Relaxed crystal structures

Ta4H3 (I-43d), relaxed in r2SCAN:
{"group": "I-43d", "cell": {"a": 6.822}, "sites": [["Ta", "16c", 0.0009, 0.0009, 0.0009], ["H", "12a", 0.375, 0, 0.25]]}

Ta4Si3 (I-43d), relaxed in r2SCAN:
{"group": "I-43d", "cell": {"a": 7.673}, "sites": [["Ta", "16c", 0.0769, 0.0769, 0.0769], ["Si", "12a", 0.375, 0, 0.25]]}

W4Si3 (I-43d), relaxed in r2SCAN:
{"group": "I-43d", "cell": {"a": 7.482}, "sites": [["W", "16c", 0.0865, 0.0865, 0.0865], ["Si", "12a", 0.375, 0, 0.25]]}

Ni4Si3 (I-43d), relaxed in r2SCAN:
{"group": "I-43d", "cell": {"a": 6.904}, "sites": [["Ni", "16c", 0.0967, 0.0967, 0.0967], ["Si", "12a", 0.375, 0, 0.25]]}

Nb4P3 (I-43d), relaxed in r2SCAN:
{"group": "I-43d", "cell": {"a": 7.601}, "sites": [["Nb", "16c", 0.0799, 0.0799, 0.0799], ["P", "12a", 0.375, 0, 0.25]]}

Re3N4 (I-43d), relaxed in r2SCAN:
{"group": "I-43d", "cell": {"a": 7.119}, "sites": [["N", "16c", 0.2088, 0.2088, 0.2088], ["Re", "12a", 0.375, 0, 0.25]]}

Ta3N4 (I-43d), relaxed in r2SCAN:
{"group": "I-43d", "cell": {"a": 7.35}, "sites": [["N", "16c", 0.2124, 0.2124, 0.2124], ["Ta", "12a", 0.375, 0, 0.25]]}

Ta3N4 (I-43d), relaxed in r2SCAN:
{"group": "I-43d", "cell": {"a": 6.505}, "sites": [["N", "16c", 0.0733, 0.0733, 0.0733], ["Ta", "12a", 0.375, 0, 0.25]]}

Pa3C4 (I-43d), relaxed in r2SCAN:
{"group": "I-43d", "cell": {"a": 7.462}, "sites": [["C", "16c", 0.0631, 0.0631, 0.0631], ["Pa", "12a", 0.375, 0, 0.25]]}

Pa3N4 (I-43d), relaxed in r2SCAN:
{"group": "I-43d", "cell": {"a": 7.269}, "sites": [["N", "16c", 0.07, 0.07, 0.07], ["Pa", "12a", 0.375, 0, 0.25]]}

Ir4Ge3 (I-43d), relaxed in r2SCAN:
{"group": "I-43d", "cell": {"a": 7.771}, "sites": [["Ir", "16c", 0.1182, 0.1182, 0.1182], ["Ge", "12a", 0.375, 0, 0.25]]}

Re4Ge3 (I-43d), relaxed in r2SCAN:
{"group": "I-43d", "cell": {"a": 7.522}, "sites": [["Re", "16c", 0.0876, 0.0876, 0.0876], ["Ge", "12a", 0.375, 0, 0.25]]}

W4H3 (I-43d), relaxed in r2SCAN:
{"group": "I-43d", "cell": {"a": 6.572}, "sites": [["W", "16c", 0.0104, 0.0104, 0.0104], ["H", "12a", 0.375, 0, 0.25]]}
